Relaxed structures: Pbam Ru5Si3(010) on Cmmm Ta5B6(010)

3 cells of Ru5Si3(010) on 6 of Ta5B6(010), with [101] along [001]; the film is strained by +3.0% and −4.8% in the plane and +1.7% along its normal. The learned potential PET-MAD placed the film on the substrate, for up to three pairs of terminations. DFT then relaxed up to 6 Å on each side of the interface, with the rest of the substrate held and the rest of the film rigid, and the same atoms of each slab alone.

The interface (72 B, 45 Ru, 27 Si and 60 Ta atoms), relaxed in r2SCAN+rVV10:
204
Lattice="0 6.5629 0 -9.42 0 0 0 0 50.4" pbc="T T F"
B -9.417 1.637 7.076
B -6.277 1.637 7.076
B -3.137 1.637 7.076
B -9.417 4.918 7.076
B -6.277 4.918 7.076
B -3.137 4.918 7.076
Ta -7.847 3.278 7.454
Ta -4.707 3.278 7.454
Ta -1.567 3.278 7.454
Ta -7.847 6.559 7.454
Ta -4.707 6.559 7.454
Ta -1.567 6.559 7.454
Ta -6.279 1.637 9.355
Ta -3.139 1.637 9.355
Ta 0.001 1.637 9.355
Ta -6.279 4.919 9.355
Ta -3.139 4.919 9.355
Ta 0.001 4.919 9.355
B -7.85 3.278 10.034
B -4.71 3.278 10.034
B -1.57 3.278 10.034
B -7.85 6.56 10.034
B -4.71 6.56 10.034
B -1.57 6.56 10.034
B -6.28 3.279 11.115
B -3.14 3.279 11.115
B 0 3.279 11.115
B -6.28 6.56 11.115
B -3.14 6.56 11.115
B 0 6.56 11.115
Ta -7.85 1.639 11.833
Ta -4.71 1.639 11.833
Ta -1.57 1.639 11.833
Ta -7.85 4.92 11.833
Ta -4.71 4.92 11.833
Ta -1.57 4.92 11.833
Ta -6.28 0 13.637
Ta -3.14 0 13.637
Ta 0 0 13.637
Ta -6.28 3.281 13.637
Ta -3.14 3.281 13.637
Ta 0 3.281 13.637
B -7.85 1.641 14.355
B -4.71 1.641 14.355
B -1.57 1.641 14.355
B -7.85 4.922 14.355
B -4.71 4.922 14.355
B -1.57 4.922 14.355
B -6.28 1.641 15.328
B -3.14 1.641 15.328
B 0 1.641 15.328
B -6.28 4.922 15.328
B -3.14 4.922 15.328
B 0 4.922 15.328
Ta -7.85 0 16.223
Ta -4.71 0 16.223
Ta -1.57 0 16.223
Ta -7.85 3.281 16.223
Ta -4.71 3.281 16.223
Ta -1.57 3.281 16.223
B -6.28 1.641 17.118
B -3.14 1.641 17.118
B 0 1.641 17.118
B -6.28 4.922 17.118
B -3.14 4.922 17.118
B 0 4.922 17.118
B -7.85 1.641 18.091
B -4.71 1.641 18.091
B -1.57 1.641 18.091
B -7.85 4.922 18.091
B -4.71 4.922 18.091
B -1.57 4.922 18.091
Ta -6.28 0 18.81
Ta -3.14 0 18.81
Ta 0 0 18.81
Ta -6.28 3.281 18.81
Ta -3.14 3.281 18.81
Ta 0 3.281 18.81
Ta -7.85 1.641 20.614
Ta -4.71 1.641 20.614
Ta -1.57 1.641 20.614
Ta -7.85 4.922 20.614
Ta -4.71 4.922 20.614
Ta -1.57 4.922 20.614
B -6.28 0 21.344
B -3.14 0 21.344
B 0 0 21.344
B -6.28 3.281 21.344
B -3.14 3.281 21.344
B 0 3.281 21.344
B -7.85 0 22.403
B -4.71 0 22.403
B -1.57 0 22.403
B -7.85 3.281 22.403
B -4.71 3.281 22.403
B -1.57 3.281 22.403
Ta -6.28 1.641 23.132
Ta -3.14 1.641 23.132
Ta 0 1.641 23.132
Ta -6.28 4.922 23.132
Ta -3.14 4.922 23.132
Ta 0 4.922 23.132
Ta -4.705 0.004 24.943
Ta -7.851 3.293 24.942
Ta -4.71 3.271 24.935
Ta -1.562 3.275 24.948
Ta -7.855 6.557 24.941
Ta -1.565 6.561 24.944
B -9.412 1.642 25.657
B -6.285 1.641 25.659
B -3.138 1.631 25.663
B -9.418 4.926 25.679
B -6.284 4.923 25.674
B -3.133 4.908 25.686
B -1.546 1.633 26.645
B -7.866 1.653 26.64
B -4.697 4.914 26.622
B -4.716 1.621 26.67
B -7.859 4.923 26.69
B -1.571 4.922 26.683
Ta -6.308 0.013 27.499
Ta -3.132 3.219 27.507
Ta -6.295 3.282 27.528
Ta -0.006 3.32 27.532
Ta -3.13 0.029 27.556
Ta -9.416 6.554 27.552
B -4.627 4.89 28.319
B -7.875 1.649 28.378
B -1.512 1.675 28.37
B -1.596 4.913 28.444
B -4.738 1.523 28.462
B -7.894 4.95 28.514
Ru -6.053 5.154 29.714
Si -1.701 0.228 29.848
Si -4.694 3.043 29.797
Ru -6.453 1.499 29.881
Ru -9.358 1.937 29.874
Ru -3.136 4.756 29.89
Ru -0.268 4.844 30.132
Si -7.646 3.581 30.321
Ru -3.963 0.691 30.544
Si -1.788 3.131 31.3
Si -8.182 0.545 31.393
Si -4.925 5.42 31.7
Ru -1.184 0.819 32.054
Ru -4.205 3.061 32.06
Ru -7.375 5.098 32.183
Ru -8.993 3.053 32.486
Ru -5.859 0.9 32.591
Ru -2.679 5.284 32.566
Si -3.499 0.898 33.23
Si -0.364 5.168 33.362
Si -6.715 2.915 33.516
Ru -8.422 0.563 33.734
Ru -2.098 2.792 33.683
Ru -5.289 4.868 33.879
Si -6.345 0.181 34.837
Ru -1.621 0.204 34.839
Ru -4.709 2.334 34.846
Si -0.052 2.362 34.82
Ru -7.924 4.547 34.846
Si -3.133 4.586 34.839
Ru -7.379 1.991 35.888
Ru -1.099 4.179 35.888
Ru -4.239 6.366 35.888
Si -2.828 1.762 36.266
Si -5.968 3.95 36.266
Si -9.108 6.138 36.266
Ru -0.539 1.68 37.073
Ru -3.679 3.868 37.073
Ru -6.819 6.055 37.073
Ru -5.248 1.68 37.542
Ru -8.388 3.868 37.542
Ru -2.108 6.055 37.542
Si -7.537 1.761 38.349
Si -1.257 3.948 38.349
Si -4.397 6.136 38.349
Ru -2.668 1.991 38.727
Ru -5.808 4.178 38.727
Ru -8.948 6.366 38.727
Si -1.638 0.138 39.768
Ru -6.328 0.169 39.794
Si -4.778 2.326 39.768
Ru -0.048 2.356 39.794
Si -7.918 4.514 39.768
Ru -3.188 4.544 39.794
Ru -3.733 0.496 40.849
Ru -6.873 2.684 40.849
Ru -0.593 4.872 40.849
Si -8.328 0.662 41.059
Si -2.048 2.849 41.059
Si -5.188 5.037 41.059
Ru -1.177 0.782 42.012
Ru -4.317 2.969 42.012
Ru -7.457 5.157 42.012
Ru -5.881 0.779 42.508
Ru -9.021 2.967 42.508
Ru -2.741 5.155 42.508
Si -3.381 0.979 43.181
Si -6.521 3.167 43.181
Si -0.241 5.355 43.181
Ru -8.215 0.821 43.396
Ru -1.935 3.009 43.396
Ru -5.075 5.197 43.396

The strained slab of Pbam Ru5Si3(010) alone (45 Ru and 27 Si atoms), relaxed in r2SCAN+rVV10:
72
Lattice="0 6.5629 0 -9.42 0 0 0 0 26.88" pbc="T T F"
Si -1.508 0.249 6.678
Si -4.648 2.437 6.678
Si -7.788 4.625 6.678
Ru -6.315 0.089 6.815
Ru -0.035 2.276 6.815
Ru -3.175 4.464 6.815
Ru -3.637 0.543 7.616
Ru -6.777 2.731 7.616
Ru -0.497 4.918 7.616
Si -8.149 0.819 8.163
Si -1.869 3.006 8.163
Si -5.009 5.194 8.163
Ru -1.069 0.831 8.932
Ru -4.209 3.019 8.932
Ru -7.349 5.207 8.932
Ru -5.776 0.851 9.389
Ru -8.916 3.038 9.389
Ru -2.636 5.226 9.389
Si -3.455 0.808 10.105
Si -6.595 2.996 10.105
Si -0.315 5.183 10.105
Ru -8.348 0.541 10.555
Ru -2.068 2.728 10.555
Ru -5.208 4.916 10.555
Si -6.256 0.18 11.632
Ru -1.556 0.168 11.635
Si -9.396 2.368 11.632
Ru -4.696 2.356 11.635
Ru -7.836 4.543 11.635
Si -3.116 4.555 11.632
Ru -7.317 1.992 12.677
Ru -1.037 4.18 12.677
Ru -4.177 6.367 12.677
Si -2.765 1.763 13.055
Si -5.905 3.951 13.055
Si -9.045 6.138 13.055
Ru -0.476 1.681 13.862
Ru -3.616 3.868 13.862
Ru -6.756 6.056 13.862
Ru -5.186 1.681 14.332
Ru -8.326 3.868 14.332
Ru -2.046 6.056 14.332
Si -7.474 1.761 15.138
Si -1.194 3.949 15.138
Si -4.334 6.136 15.138
Ru -2.605 1.991 15.517
Ru -5.745 4.179 15.517
Ru -8.885 6.366 15.517
Si -1.575 0.139 16.558
Ru -6.265 0.169 16.583
Si -4.715 2.327 16.558
Ru -9.405 2.357 16.583
Si -7.855 4.514 16.558
Ru -3.125 4.545 16.583
Ru -3.671 0.497 17.638
Ru -6.811 2.685 17.638
Ru -0.531 4.872 17.638
Si -8.265 0.662 17.848
Si -1.985 2.85 17.848
Si -5.125 5.038 17.848
Ru -1.114 0.782 18.801
Ru -4.254 2.97 18.801
Ru -7.394 5.157 18.801
Ru -5.818 0.78 19.297
Ru -8.958 2.968 19.297
Ru -2.678 5.155 19.297
Si -3.318 0.98 19.97
Si -6.458 3.168 19.97
Si -0.178 5.355 19.97
Ru -8.152 0.822 20.185
Ru -1.872 3.01 20.185
Ru -5.012 5.197 20.185

The interface (72 B, 45 Ru, 27 Si and 60 Ta atoms), relaxed in r2SCAN+rVV10:
204
Lattice="0 6.5629 0 -9.42 0 0 0 0 50.4" pbc="T T F"
B -9.417 1.637 7.1
B -6.277 1.637 7.1
B -3.137 1.637 7.1
B -9.417 4.918 7.1
B -6.277 4.918 7.1
B -3.137 4.918 7.1
Ta -7.847 3.278 7.478
Ta -4.707 3.278 7.478
Ta -1.567 3.278 7.478
Ta -7.847 6.559 7.478
Ta -4.707 6.559 7.478
Ta -1.567 6.559 7.478
Ta -6.279 1.637 9.379
Ta -3.139 1.637 9.379
Ta 0.001 1.637 9.379
Ta -6.279 4.919 9.379
Ta -3.139 4.919 9.379
Ta 0.001 4.919 9.379
B -7.85 3.278 10.058
B -4.71 3.278 10.058
B -1.57 3.278 10.058
B -7.85 6.56 10.058
B -4.71 6.56 10.058
B -1.57 6.56 10.058
B -6.28 3.279 11.139
B -3.14 3.279 11.139
B 0 3.279 11.139
B -6.28 6.56 11.139
B -3.14 6.56 11.139
B 0 6.56 11.139
Ta -7.85 1.639 11.857
Ta -4.71 1.639 11.857
Ta -1.57 1.639 11.857
Ta -7.85 4.92 11.857
Ta -4.71 4.92 11.857
Ta -1.57 4.92 11.857
Ta -6.28 0 13.661
Ta -3.14 0 13.661
Ta 0 0 13.661
Ta -6.28 3.281 13.661
Ta -3.14 3.281 13.661
Ta 0 3.281 13.661
B -7.85 1.641 14.379
B -4.71 1.641 14.379
B -1.57 1.641 14.379
B -7.85 4.922 14.379
B -4.71 4.922 14.379
B -1.57 4.922 14.379
B -6.28 1.641 15.352
B -3.14 1.641 15.352
B 0 1.641 15.352
B -6.28 4.922 15.352
B -3.14 4.922 15.352
B 0 4.922 15.352
Ta -7.85 0 16.247
Ta -4.71 0 16.247
Ta -1.57 0 16.247
Ta -7.85 3.281 16.247
Ta -4.71 3.281 16.247
Ta -1.57 3.281 16.247
B -6.28 1.641 17.142
B -3.14 1.641 17.142
B 0 1.641 17.142
B -6.28 4.922 17.142
B -3.14 4.922 17.142
B 0 4.922 17.142
B -7.85 1.641 18.115
B -4.71 1.641 18.115
B -1.57 1.641 18.115
B -7.85 4.922 18.115
B -4.71 4.922 18.115
B -1.57 4.922 18.115
Ta -6.28 0 18.834
Ta -3.14 0 18.834
Ta 0 0 18.834
Ta -6.28 3.281 18.834
Ta -3.14 3.281 18.834
Ta 0 3.281 18.834
Ta -7.85 1.641 20.638
Ta -4.71 1.641 20.638
Ta -1.57 1.641 20.638
Ta -7.85 4.922 20.638
Ta -4.71 4.922 20.638
Ta -1.57 4.922 20.638
B -6.28 0 21.368
B -3.14 0 21.368
B 0 0 21.368
B -6.28 3.281 21.368
B -3.14 3.281 21.368
B 0 3.281 21.368
B -7.85 0 22.427
B -4.71 0 22.427
B -1.57 0 22.427
B -7.85 3.281 22.427
B -4.71 3.281 22.427
B -1.57 3.281 22.427
Ta -6.28 1.641 23.157
Ta -3.14 1.641 23.157
Ta 0 1.641 23.157
Ta -6.28 4.922 23.157
Ta -3.14 4.922 23.157
Ta 0 4.922 23.157
Ta -1.558 0.004 24.943
Ta -7.846 0.006 24.973
Ta -4.723 0.01 24.959
Ta -7.855 3.28 24.982
Ta -4.725 3.271 24.965
Ta -1.56 3.287 24.964
B -9.408 1.643 25.687
B -3.147 1.656 25.674
B -9.416 4.926 25.732
B -6.296 4.922 25.672
B -3.127 4.915 25.651
B -6.285 1.644 25.751
B -1.567 1.641 26.631
B -4.715 4.925 26.587
B -7.863 1.648 26.721
B -4.721 1.654 26.729
B -7.849 4.923 26.727
B -1.573 4.917 26.687
Ta -3.156 3.273 27.537
Ta -3.094 6.552 27.465
Ta -9.417 0.02 27.581
Ta -6.317 3.318 27.591
Ta -0.037 3.267 27.593
Ta -6.277 6.538 27.616
B -4.644 4.931 28.234
B -1.598 1.625 28.325
B -4.618 1.6 28.532
B -7.897 1.68 28.502
B -7.886 4.885 28.498
B -1.62 5.005 28.457
Ru -4.466 6.302 29.782
Ru -1.832 0.201 29.852
Ru -6.265 1.798 29.868
Si -4.753 3.941 29.924
Ru -0.118 4.795 29.912
Si -8.011 0.15 29.963
Si -1.434 2.717 30.019
Ru -6.969 4.503 30.416
Ru -3.718 2.077 30.56
Ru -8.648 2.379 30.983
Ru -2.568 4.525 31.212
Ru -5.603 0.165 31.902
Si -3.192 0.093 32.123
Ru -8.383 6.199 32.217
Ru -1.753 2.031 32.323
Si -6.554 2.206 32.264
Ru -5.063 4.013 32.307
Si -0.364 4.216 32.285
Si -9.2 1.508 33.435
Ru -7.786 3.681 33.534
Si -2.928 3.793 33.489
Si -6.488 5.541 33.541
Ru -4.37 1.749 33.577
Ru -1.418 5.987 33.6
Ru -7.098 1.116 34.422
Ru -4.144 5.617 34.359
Ru -0.884 3.36 34.575
Si -5.798 3.095 35.041
Si -2.654 0.924 35.058
Si -8.947 5.29 35.065
Ru -0.318 0.895 35.765
Ru -3.457 3.082 35.765
Ru -6.598 5.27 35.765
Ru -5.027 0.895 36.234
Ru -8.167 3.082 36.234
Ru -1.887 5.27 36.234
Si -7.315 0.975 37.04
Si -1.036 3.163 37.04
Si -4.176 5.35 37.04
Ru -2.448 1.206 37.419
Ru -5.588 3.393 37.419
Ru -8.728 5.581 37.419
Ru -9.253 1.562 38.466
Si -4.541 1.564 38.459
Ru -2.973 3.749 38.466
Si -7.681 3.751 38.459
Ru -6.113 5.937 38.466
Si -1.401 5.939 38.459
Ru -6.633 1.925 39.52
Ru -0.353 4.112 39.52
Ru -3.493 6.3 39.52
Si -1.755 2.168 39.96
Si -4.895 4.355 39.96
Si -8.035 6.543 39.96
Ru -0.923 0.037 40.699
Ru -4.063 2.225 40.699
Ru -7.203 4.412 40.699
Ru -5.641 0.017 41.129
Ru -8.781 2.205 41.129
Ru -2.501 4.393 41.129
Si -6.448 2.179 41.946
Si -0.168 4.367 41.946
Si -3.308 6.554 41.946
Ru -1.907 1.943 42.453
Ru -5.047 4.131 42.453
Ru -8.187 6.318 42.453
Ru -4.606 1.464 43.263
Ru -7.746 3.652 43.263
Ru -1.466 5.839 43.263
Si -9.211 1.638 43.402
Si -2.931 3.825 43.402
Si -6.071 6.013 43.402

The strained slab of Pbam Ru5Si3(010) alone (45 Ru and 27 Si atoms), relaxed in r2SCAN+rVV10:
72
Lattice="0 6.5629 0 -9.42 0 0 0 0 26.88" pbc="T T F"
Ru -3.261 0.107 6.677
Ru -6.401 2.294 6.676
Ru -0.119 4.484 6.679
Si -7.873 0.236 6.881
Si -1.592 2.426 6.881
Si -4.732 4.612 6.881
Ru -0.918 0.086 7.569
Ru -4.058 2.273 7.569
Ru -7.196 4.459 7.57
Ru -5.648 0.064 8.05
Ru -8.787 2.25 8.05
Ru -2.508 4.439 8.05
Si -6.54 2.101 9.031
Si -0.262 4.286 9.033
Si -3.401 6.475 9.032
Ru -1.939 1.945 9.218
Ru -5.079 4.132 9.218
Ru -8.22 6.318 9.217
Si -9.27 1.579 10.3
Ru -4.529 1.62 10.267
Ru -7.669 3.807 10.267
Si -2.989 3.768 10.3
Si -6.13 5.954 10.3
Ru -1.389 5.995 10.267
Ru -7.169 1.233 11.341
Ru -0.888 3.421 11.342
Ru -4.029 5.608 11.342
Si -2.642 0.965 11.806
Si -5.782 3.153 11.806
Si -8.921 5.341 11.805
Ru -0.321 0.927 12.543
Ru -3.461 3.115 12.543
Ru -6.601 5.303 12.543
Ru -5.03 0.927 13.013
Ru -8.17 3.115 13.013
Ru -1.89 5.303 13.013
Si -7.319 1.008 13.819
Si -1.039 3.196 13.819
Si -4.179 5.383 13.819
Ru -2.451 1.239 14.198
Ru -5.591 3.426 14.198
Ru -8.731 5.614 14.198
Ru -9.256 1.595 15.244
Si -4.545 1.596 15.238
Si -7.684 3.784 15.238
Ru -2.976 3.782 15.244
Ru -6.116 5.97 15.244
Si -1.404 5.972 15.238
Ru -6.636 1.958 16.299
Ru -0.356 4.145 16.299
Ru -3.496 6.333 16.299
Si -8.038 0.013 16.738
Si -1.758 2.201 16.738
Si -4.898 4.388 16.738
Ru -0.926 0.07 17.477
Ru -4.066 2.258 17.477
Ru -7.206 4.445 17.477
Ru -5.645 0.05 17.908
Ru -8.785 2.238 17.908
Ru -2.505 4.425 17.908
Si -3.312 0.024 18.725
Si -6.452 2.212 18.725
Si -0.172 4.399 18.725
Ru -1.91 1.976 19.232
Ru -5.05 4.164 19.232
Ru -8.19 6.351 19.232
Ru -4.61 1.497 20.041
Ru -7.75 3.685 20.041
Ru -1.47 5.872 20.041
Si -9.215 1.671 20.18
Si -2.935 3.858 20.18
Si -6.075 6.046 20.18

The interface (72 B, 45 Ru, 27 Si and 60 Ta atoms), relaxed in r2SCAN+rVV10:
204
Lattice="0 6.5629 0 -9.42 0 0 0 0 50.4" pbc="T T F"
B -9.415 3.28 7.143
B -6.275 3.28 7.143
B -3.135 3.28 7.143
B -9.415 6.561 7.143
B -6.275 6.561 7.143
B -3.135 6.561 7.143
Ta -7.845 1.639 7.523
Ta -4.705 1.639 7.523
Ta -1.565 1.639 7.523
Ta -7.845 4.921 7.523
Ta -4.705 4.921 7.523
Ta -1.565 4.921 7.523
Ta -9.418 3.281 9.42
Ta -6.278 3.281 9.42
Ta -3.138 3.281 9.42
Ta -9.418 6.562 9.42
Ta -6.278 6.562 9.42
Ta -3.138 6.562 9.42
B -7.849 1.64 10.078
B -4.709 1.64 10.078
B -1.569 1.64 10.078
B -7.849 4.921 10.078
B -4.709 4.921 10.078
B -1.569 4.921 10.078
B -6.28 1.64 11.089
B -3.14 1.64 11.089
B 0 1.64 11.089
B -6.28 4.921 11.089
B -3.14 4.921 11.089
B 0 4.921 11.089
Ta -7.85 0 11.967
Ta -4.71 0 11.967
Ta -1.57 0 11.967
Ta -7.85 3.281 11.967
Ta -4.71 3.281 11.967
Ta -1.57 3.281 11.967
B -6.28 1.641 12.863
B -3.14 1.641 12.863
B 0 1.641 12.863
B -6.28 4.922 12.863
B -3.14 4.922 12.863
B 0 4.922 12.863
B -7.85 1.641 13.836
B -4.71 1.641 13.836
B -1.57 1.641 13.836
B -7.85 4.922 13.836
B -4.71 4.922 13.836
B -1.57 4.922 13.836
Ta -6.28 0 14.554
Ta -3.14 0 14.554
Ta 0 0 14.554
Ta -6.28 3.281 14.554
Ta -3.14 3.281 14.554
Ta 0 3.281 14.554
Ta -7.85 1.641 16.359
Ta -4.71 1.641 16.359
Ta -1.57 1.641 16.359
Ta -7.85 4.922 16.359
Ta -4.71 4.922 16.359
Ta -1.57 4.922 16.359
B -6.28 0 17.088
B -3.14 0 17.088
B 0 0 17.088
B -6.28 3.281 17.088
B -3.14 3.281 17.088
B 0 3.281 17.088
B -7.85 0 18.148
B -4.71 0 18.148
B -1.57 0 18.148
B -7.85 3.281 18.148
B -4.71 3.281 18.148
B -1.57 3.281 18.148
Ta -6.28 1.641 18.877
Ta -3.14 1.641 18.877
Ta 0 1.641 18.877
Ta -6.28 4.922 18.877
Ta -3.14 4.922 18.877
Ta 0 4.922 18.877
Ta -7.85 0 20.682
Ta -4.71 0 20.682
Ta -1.57 0 20.682
Ta -7.85 3.281 20.682
Ta -4.71 3.281 20.682
Ta -1.57 3.281 20.682
B -6.28 1.641 21.4
B -3.14 1.641 21.4
B 0 1.641 21.4
B -6.28 4.922 21.4
B -3.14 4.922 21.4
B 0 4.922 21.4
B -7.85 1.641 22.373
B -4.71 1.641 22.373
B -1.57 1.641 22.373
B -7.85 4.922 22.373
B -4.71 4.922 22.373
B -1.57 4.922 22.373
Ta -9.416 0.003 23.263
Ta -6.286 0 23.263
Ta -3.14 0.001 23.257
Ta -9.419 3.285 23.259
Ta -6.283 3.278 23.264
Ta -3.144 3.286 23.259
B -7.849 1.641 24.178
B -1.566 1.642 24.165
B -4.721 1.652 24.166
B -7.851 4.923 24.173
B -4.708 4.92 24.165
B -1.571 4.93 24.166
B -3.145 1.65 25.121
B -9.416 1.646 25.156
B -6.285 1.642 25.172
B -9.416 4.924 25.16
B -6.285 4.924 25.15
B -3.142 4.929 25.166
Ta -4.703 0.008 25.826
Ta -1.574 3.292 25.834
Ta -1.57 0.004 25.869
Ta -7.838 3.28 25.875
Ta -4.716 3.296 25.885
Ta -7.863 6.558 25.892
Ta -3.124 1.709 27.591
Ta -0.002 1.653 27.677
Ta -6.33 4.934 27.687
Ta -0.014 4.899 27.741
Ta -6.272 1.623 27.779
Ta -3.158 4.924 27.764
B -4.736 6.534 28.109
B -1.557 3.264 28.196
B -1.622 0.107 28.342
B -7.873 3.261 28.322
B -7.88 0.006 28.381
B -4.719 3.253 28.441
Ru -3.93 0.917 29.759
Ru -1.57 1.9 29.903
Ru -6.374 3.473 29.901
Si -4.856 5.386 29.876
Ru -0.188 6.317 29.915
Si -8.005 1.697 29.96
Si -1.491 4.275 30.014
Ru -7.128 5.952 30.332
Ru -3.798 3.444 30.513
Ru -8.744 3.851 30.997
Ru -2.594 5.941 31.291
Ru -5.642 1.444 31.438
Ru -8.407 1.123 32.201
Si -3.286 1.514 32.186
Ru -5.238 5.29 32.199
Si -6.684 3.381 32.342
Ru -1.829 3.419 32.297
Si -0.39 5.671 32.3
Si -6.446 0.484 33.422
Si -9.296 2.928 33.448
Ru -4.541 3.022 33.546
Ru -7.814 5.115 33.508
Si -3.12 5.056 33.456
Ru -1.492 0.81 33.594
Ru -4.214 0.359 34.354
Ru -7.239 2.506 34.489
Ru -0.986 4.759 34.538
Si -9.019 0.115 35.021
Si -2.783 2.26 35.049
Si -5.891 4.478 35.01
Ru -6.702 0.074 35.73
Ru -0.422 2.262 35.73
Ru -3.562 4.45 35.73
Ru -1.991 0.074 36.199
Ru -5.131 2.262 36.199
Ru -8.271 4.45 36.199
Si -4.28 0.155 37.006
Si -7.42 2.343 37.006
Si -1.14 4.53 37.006
Ru -8.832 0.385 37.385
Ru -2.552 2.573 37.385
Ru -5.692 4.761 37.385
Ru -6.218 0.742 38.431
Si -1.506 0.743 38.425
Ru -9.358 2.929 38.431
Si -4.646 2.931 38.425
Si -7.786 5.119 38.425
Ru -3.078 5.117 38.431
Ru -3.597 1.105 39.486
Ru -6.737 3.292 39.486
Ru -0.457 5.48 39.486
Si -8.139 1.348 39.925
Si -1.859 3.535 39.925
Si -4.999 5.723 39.925
Ru -1.027 1.405 40.664
Ru -4.167 3.592 40.664
Ru -7.307 5.78 40.664
Ru -5.746 1.385 41.094
Ru -8.886 3.572 41.094
Ru -2.606 5.76 41.094
Si -3.413 1.359 41.911
Si -6.553 3.546 41.911
Si -0.273 5.734 41.911
Ru -8.291 1.123 42.419
Ru -2.011 3.311 42.419
Ru -5.151 5.498 42.419
Ru -1.571 0.644 43.228
Ru -4.711 2.831 43.228
Ru -7.851 5.019 43.228
Si -6.176 0.818 43.367
Si -9.316 3.005 43.367
Si -3.036 5.193 43.367
